Relaxed structures: P213 RhSi(100) on Pm-3n Nb3Ge(100)

5 cells of RhSi(100) on 4 of Nb3Ge(100), with [02-1] along [010]; the film is strained by −1.8% and −1.8% in the plane and +2.8% along its normal. The learned potential PET-MAD placed the film on the substrate, for up to three pairs of terminations. DFT then relaxed up to 6 Å on each side of the interface, with the rest of the substrate held and the rest of the film rigid, and the same atoms of each slab alone.

The interface (20 Ge, 60 Nb, 50 Rh and 50 Si atoms), relaxed in r2SCAN+rVV10:
180
Lattice="10.2672 0 0 0 10.2672 0 0 0 38.4" pbc="T T F"
Nb 3.904 0.002 7.669
Nb 9.037 0.002 7.669
Ge 2.569 2.573 7.654
Ge 7.703 2.573 7.654
Nb 1.235 5.131 7.666
Nb 3.904 5.136 7.669
Nb 6.369 5.131 7.666
Nb 9.037 5.136 7.669
Ge 2.569 7.707 7.654
Ge 7.703 7.707 7.654
Nb 1.235 10.265 7.666
Nb 6.369 10.265 7.666
Nb 0.003 2.568 8.647
Nb 5.136 2.568 8.647
Nb 0.003 7.701 8.647
Nb 5.136 7.701 8.647
Nb 2.567 1.281 10.084
Nb 7.701 1.281 10.084
Nb 2.567 3.854 10.086
Nb 7.701 3.854 10.086
Nb 2.567 6.415 10.084
Nb 7.701 6.415 10.084
Nb 2.567 8.987 10.086
Nb 7.701 8.987 10.086
Ge 0 5.132 10.151
Ge 5.134 5.132 10.151
Ge 0 10.265 10.151
Ge 5.134 10.265 10.151
Nb -0.001 2.565 11.336
Nb 5.133 2.565 11.336
Nb -0.001 7.699 11.336
Nb 5.133 7.699 11.336
Nb 1.283 0 12.64
Nb 3.85 0 12.64
Nb 6.417 0 12.64
Nb 8.984 0 12.64
Ge 2.567 2.567 12.64
Ge 7.7 2.567 12.64
Nb 1.283 5.134 12.64
Nb 3.85 5.134 12.64
Nb 6.417 5.134 12.64
Nb 8.984 5.134 12.64
Ge 2.567 7.7 12.64
Ge 7.7 7.7 12.64
Nb 5.117 2.549 13.939
Nb 0.014 2.602 13.943
Nb 5.12 7.685 13.903
Nb 0.001 7.714 13.976
Nb 7.715 6.368 15.056
Nb 7.721 9.007 15.109
Ge 10.254 0.009 15.178
Nb 7.708 1.3 15.176
Nb 7.703 3.813 15.178
Ge 5.117 5.122 15.201
Ge 5.138 10.24 15.193
Nb 2.581 1.284 15.267
Nb 2.553 3.838 15.273
Ge 10.265 5.155 15.279
Nb 2.568 6.435 15.253
Nb 2.543 8.972 15.283
Nb 5.097 2.523 16.52
Nb 5.076 7.671 16.505
Nb 0.045 2.584 16.553
Nb 10.244 7.753 16.622
Ge 7.566 7.546 17.312
Ge 7.682 2.579 17.655
Nb 6.356 4.963 17.704
Nb 6.519 10.117 17.656
Nb 9.126 0.251 17.758
Ge 2.627 2.554 17.801
Nb 8.93 5.187 17.81
Ge 2.61 7.7 17.811
Nb 3.911 10.135 17.811
Nb 3.933 5.098 17.964
Nb 1.257 5.372 18.067
Nb 1.3 0.018 18.44
Nb 5.605 7.501 19.043
Nb 9.306 8.079 19.04
Nb 5.197 2.105 19.082
Nb 0.094 3.077 19.062
Si 7.592 10.03 20.219
Rh 3.127 3.638 20.289
Si 5.732 4.207 20.287
Si 9.86 5.786 20.361
Rh 7.428 5.859 20.397
Rh 1.226 7.681 20.412
Si 3.57 8.074 20.423
Rh 5.252 9.959 20.399
Rh 9.306 1.343 20.578
Si 1.662 1.736 20.585
Si 8.322 3.666 21.1
Si 2.219 5.659 21.16
Si 0.2 9.716 21.251
Si 4.162 1.604 21.427
Rh 6.731 1.92 21.429
Rh 4.672 5.984 21.366
Rh 2.6 10.021 21.414
Rh 0.62 3.883 21.517
Si 6.361 7.78 21.484
Rh 8.845 7.992 21.563
Rh 4.813 3.526 22.797
Si 6.554 5.317 22.837
Rh 8.946 5.456 22.788
Rh 2.787 7.568 22.823
Si 8.559 1.214 22.935
Rh 0.72 1.4 22.86
Si 2.432 3.272 22.923
Si 0.408 7.327 22.897
Si 4.49 9.421 22.863
Rh 6.888 9.691 22.852
Si 5.874 1.489 23.727
Si 3.826 5.573 23.736
Rh 3.407 1.207 23.79
Rh 7.488 3.279 23.826
Si 9.975 3.506 23.77
Rh 1.35 5.329 23.837
Rh 5.466 7.363 23.784
Si 7.941 7.619 23.788
Rh 9.571 9.443 23.844
Si 1.775 9.653 23.759
Rh 3.213 3.656 25.244
Rh 7.318 5.722 25.228
Rh 1.167 7.763 25.244
Rh 5.25 9.821 25.231
Rh 9.362 1.609 25.259
Si 1.51 1.834 25.276
Si 5.617 3.893 25.268
Si 9.721 5.933 25.275
Si 3.574 7.992 25.27
Si 7.663 10.05 25.275
Si 4.204 1.576 26.149
Si 8.311 3.63 26.149
Si 2.151 5.683 26.149
Si 6.258 7.737 26.149
Si 0.097 9.79 26.149
Rh 6.676 1.831 26.167
Rh 0.515 3.884 26.167
Rh 4.622 5.938 26.167
Rh 8.729 7.991 26.167
Rh 2.569 10.044 26.167
Rh 0.742 1.436 27.614
Rh 4.849 3.49 27.614
Rh 8.956 5.543 27.614
Rh 2.796 7.596 27.614
Rh 6.902 9.65 27.614
Si 8.586 1.201 27.655
Si 2.425 3.255 27.655
Si 6.532 5.308 27.655
Si 0.372 7.361 27.655
Si 4.479 9.415 27.655
Rh 3.433 1.196 28.492
Si 5.891 1.456 28.544
Rh 7.54 3.25 28.492
Si 9.998 3.51 28.544
Rh 1.379 5.303 28.492
Si 3.838 5.563 28.544
Rh 5.486 7.357 28.492
Si 7.944 7.617 28.544
Rh 9.593 9.41 28.492
Si 1.784 9.67 28.544
Rh 9.378 1.564 29.963
Rh 3.217 3.617 29.963
Rh 7.324 5.67 29.963
Rh 1.164 7.724 29.963
Rh 5.271 9.777 29.963
Si 1.506 1.833 30.123
Si 5.613 3.887 30.123
Si 9.72 5.94 30.123
Si 3.559 7.994 30.123
Si 7.666 10.047 30.123
Si 4.275 1.593 30.812
Rh 6.668 1.882 30.802
Si 8.382 3.646 30.812
Rh 0.508 3.935 30.802
Si 2.222 5.699 30.812
Rh 4.615 5.989 30.802
Si 6.329 7.753 30.812
Rh 8.722 8.042 30.802
Si 0.168 9.806 30.812
Rh 2.561 10.096 30.802

The strained slab of P213 RhSi(100) alone (50 Rh and 50 Si atoms), relaxed in r2SCAN+rVV10:
100
Lattice="10.2672 0 0 0 10.2672 0 0 0 24" pbc="T T F"
Rh 9.391 1.544 6.87
Si 1.563 1.893 6.916
Rh 3.231 3.597 6.87
Si 5.67 3.946 6.916
Rh 7.338 5.65 6.869
Si 9.777 6 6.916
Rh 1.177 7.704 6.87
Si 3.616 8.053 6.916
Rh 5.284 9.757 6.87
Si 7.723 10.107 6.916
Si 4.222 1.543 7.606
Si 8.329 3.596 7.606
Si 2.169 5.649 7.606
Si 6.276 7.703 7.606
Si 0.115 9.756 7.606
Rh 6.658 1.865 7.732
Rh 0.497 3.918 7.732
Rh 4.604 5.972 7.732
Rh 8.711 8.025 7.732
Rh 2.551 10.079 7.732
Si 8.581 1.208 9.163
Rh 0.738 1.446 9.188
Si 2.421 3.261 9.163
Rh 4.845 3.5 9.188
Si 6.528 5.315 9.163
Rh 8.952 5.553 9.188
Si 0.367 7.368 9.163
Rh 2.792 7.606 9.188
Si 4.474 9.422 9.163
Rh 6.899 9.66 9.188
Rh 3.418 1.21 10.07
Si 5.881 1.458 10.054
Rh 7.525 3.263 10.07
Si 9.988 3.511 10.054
Rh 1.365 5.316 10.07
Si 3.827 5.565 10.054
Rh 5.472 7.37 10.07
Si 7.934 7.618 10.054
Rh 9.578 9.423 10.07
Si 1.774 9.671 10.054
Rh 9.34 1.594 11.543
Rh 3.179 3.648 11.543
Rh 7.286 5.701 11.543
Rh 1.126 7.755 11.543
Rh 5.233 9.808 11.543
Si 1.498 1.833 11.562
Si 5.605 3.886 11.562
Si 9.712 5.94 11.562
Si 3.552 7.993 11.562
Si 7.659 10.047 11.562
Si 4.186 1.579 12.433
Si 8.293 3.632 12.433
Si 2.132 5.686 12.433
Si 6.239 7.739 12.433
Si 0.079 9.793 12.433
Rh 6.657 1.833 12.45
Rh 0.497 3.887 12.45
Rh 4.604 5.94 12.45
Rh 8.711 7.994 12.45
Rh 2.55 10.047 12.45
Si 8.567 1.204 13.938
Rh 0.724 1.439 13.898
Si 2.407 3.257 13.938
Rh 4.831 3.492 13.898
Si 6.514 5.311 13.938
Rh 8.938 5.546 13.898
Si 0.353 7.364 13.938
Rh 2.777 7.599 13.898
Si 4.46 9.418 13.938
Rh 6.884 9.653 13.898
Rh 3.414 1.199 14.775
Si 5.873 1.459 14.827
Rh 7.521 3.252 14.775
Si 9.979 3.513 14.827
Rh 1.361 5.306 14.775
Si 3.819 5.566 14.827
Rh 5.468 7.359 14.775
Si 7.926 7.619 14.827
Rh 9.575 9.413 14.775
Si 1.766 9.673 14.827
Rh 9.359 1.566 16.246
Rh 3.199 3.62 16.246
Rh 7.306 5.673 16.246
Rh 1.145 7.727 16.246
Rh 5.252 9.78 16.246
Si 1.487 1.836 16.407
Si 5.594 3.889 16.407
Si 9.701 5.943 16.407
Si 3.541 7.996 16.407
Si 7.648 10.05 16.407
Si 4.257 1.595 17.095
Rh 6.65 1.885 17.085
Si 8.364 3.649 17.095
Rh 0.489 3.938 17.085
Si 2.203 5.702 17.095
Rh 4.596 5.992 17.085
Si 6.31 7.756 17.095
Rh 8.703 8.045 17.085
Si 0.15 9.809 17.095
Rh 2.543 10.098 17.085

The interface (20 Ge, 60 Nb, 50 Rh and 50 Si atoms), relaxed in r2SCAN+rVV10:
180
Lattice="10.2672 0 0 0 10.2672 0 0 0 38.4" pbc="T T F"
Nb 5.125 2.557 7.349
Nb 10.258 2.557 7.349
Nb 5.125 7.691 7.349
Nb 10.258 7.691 7.349
Nb 2.564 1.328 8.619
Nb 7.697 1.328 8.619
Nb 2.565 3.801 8.609
Nb 7.699 3.801 8.609
Ge 5.128 5.129 8.562
Ge 10.262 5.129 8.562
Nb 2.564 6.461 8.619
Nb 7.697 6.461 8.619
Nb 2.565 8.935 8.609
Nb 7.699 8.935 8.609
Ge 5.128 10.262 8.562
Ge 10.262 10.262 8.562
Nb 0.004 2.564 9.745
Nb 5.138 2.564 9.745
Nb 0.004 7.698 9.745
Nb 5.138 7.698 9.745
Nb 1.292 5.132 11.094
Nb 3.844 5.132 11.097
Nb 6.425 5.132 11.094
Nb 8.978 5.132 11.097
Nb 1.292 10.265 11.094
Nb 3.844 10.265 11.097
Nb 6.425 10.265 11.094
Nb 8.978 10.265 11.097
Ge 2.57 2.565 11.183
Ge 7.703 2.565 11.183
Ge 2.57 7.698 11.183
Ge 7.703 7.698 11.183
Nb 0.003 2.566 12.383
Nb 5.137 2.566 12.383
Nb 0.003 7.699 12.383
Nb 5.137 7.699 12.383
Ge 0 0 13.683
Ge 5.134 0 13.683
Nb 2.567 1.283 13.683
Nb 7.7 1.283 13.683
Nb 2.567 3.85 13.683
Nb 7.7 3.85 13.683
Ge 0 5.134 13.683
Ge 5.134 5.134 13.683
Nb 2.567 6.417 13.683
Nb 7.7 6.417 13.683
Nb 2.567 8.984 13.683
Nb 7.7 8.984 13.683
Nb 5.144 2.564 14.973
Nb 10.264 2.571 14.999
Nb 5.118 7.7 15.027
Nb 10.264 7.711 15.011
Ge 2.57 2.543 16.164
Ge 7.719 2.542 16.189
Nb 6.38 5.139 16.229
Nb 1.239 5.173 16.208
Nb 3.823 5.152 16.209
Nb 8.942 5.163 16.192
Nb 3.879 10.238 16.24
Nb 6.449 10.233 16.217
Nb 9.015 10.234 16.229
Nb 1.315 10.251 16.244
Ge 2.559 7.709 16.288
Ge 7.677 7.695 16.262
Nb 5.151 2.551 17.609
Nb 10.263 2.57 17.682
Nb 5.075 7.678 17.808
Nb 10.207 7.735 17.752
Ge 5.225 0.005 18.582
Ge 0.132 0.072 18.607
Nb 2.508 3.863 18.57
Ge 5.022 5.096 18.636
Ge 10.132 5.129 18.583
Nb 7.634 3.807 18.654
Nb 7.773 1.284 18.754
Nb 2.774 1.389 18.782
Nb 2.33 6.407 18.821
Nb 7.481 6.419 18.865
Nb 2.685 8.99 18.941
Nb 7.853 8.966 18.858
Rh 9.856 6.616 20.574
Rh 5.581 8.77 20.617
Si 9.993 9.006 20.729
Si 5.849 1.016 20.842
Rh 3.657 4.648 20.831
Si 3.904 7.1 20.772
Rh 1.441 0.437 20.886
Si 1.7 2.885 20.858
Rh 7.694 2.592 20.998
Si 7.976 5.008 21.022
Si 7.718 7.674 21.371
Si 1.552 5.568 21.53
Si 3.551 9.717 21.573
Rh 7.935 10.111 21.621
Si 9.694 1.46 21.683
Rh 3.79 1.928 21.729
Si 5.607 3.551 21.714
Rh 5.936 6.131 21.734
Rh 1.797 8.048 21.691
Rh 10.005 3.979 21.819
Rh 5.453 0.02 23.095
Rh 9.524 8.205 23.075
Rh 1.344 2.072 23.182
Si 3.193 3.803 23.194
Si 9.362 5.854 23.215
Rh 3.433 6.229 23.154
Si 5.257 7.909 23.187
Si 1.106 9.884 23.226
Si 7.286 1.692 23.27
Rh 7.514 4.186 23.256
Si 1.383 7.243 24.027
Si 7.531 9.28 24.012
Rh 9.333 0.637 24.105
Si 3.43 1.079 24.053
Rh 5.237 2.706 24.114
Si 9.605 3.138 24.099
Rh 1.162 4.779 24.113
Si 5.478 5.23 24.068
Rh 7.299 6.84 24.146
Rh 3.186 8.886 24.09
Rh 1.522 0.446 25.552
Si 5.858 0.813 25.586
Rh 7.685 2.499 25.569
Si 1.761 2.873 25.588
Rh 3.589 4.567 25.552
Si 7.926 4.941 25.613
Rh 9.759 6.633 25.55
Si 3.81 6.989 25.581
Rh 5.631 8.684 25.551
Si 9.963 9.028 25.582
Si 9.716 1.457 26.457
Rh 3.81 1.875 26.475
Si 5.609 3.51 26.457
Rh 9.97 3.928 26.475
Si 1.502 5.564 26.457
Rh 5.863 5.981 26.475
Si 7.662 7.617 26.457
Rh 1.756 8.035 26.475
Si 3.555 9.67 26.457
Rh 7.917 10.088 26.475
Rh 5.469 0.048 27.923
Rh 1.362 2.102 27.923
Rh 7.522 4.155 27.923
Rh 3.415 6.208 27.923
Rh 9.575 8.262 27.923
Si 7.287 1.731 27.963
Si 3.18 3.785 27.963
Si 9.34 5.838 27.963
Si 5.234 7.891 27.963
Si 1.127 9.945 27.963
Rh 9.336 0.685 28.8
Rh 5.229 2.739 28.8
Rh 1.122 4.792 28.8
Rh 7.282 6.846 28.8
Rh 3.175 8.899 28.8
Si 3.436 1.09 28.852
Si 9.596 3.144 28.852
Si 5.489 5.197 28.852
Si 1.382 7.25 28.852
Si 7.542 9.304 28.852
Rh 1.489 0.47 30.271
Rh 7.65 2.523 30.271
Rh 3.543 4.577 30.271
Rh 9.703 6.63 30.271
Rh 5.596 8.684 30.271
Si 5.866 0.812 30.432
Si 1.759 2.865 30.432
Si 7.919 4.919 30.432
Si 3.812 6.972 30.432
Si 9.973 9.025 30.432
Si 9.732 1.528 31.12
Rh 3.861 1.867 31.11
Si 5.625 3.581 31.12
Rh 10.021 3.921 31.11
Si 1.518 5.635 31.12
Rh 5.914 5.974 31.11
Si 7.678 7.688 31.12
Rh 1.807 8.028 31.11
Si 3.572 9.741 31.12
Rh 7.968 10.081 31.11
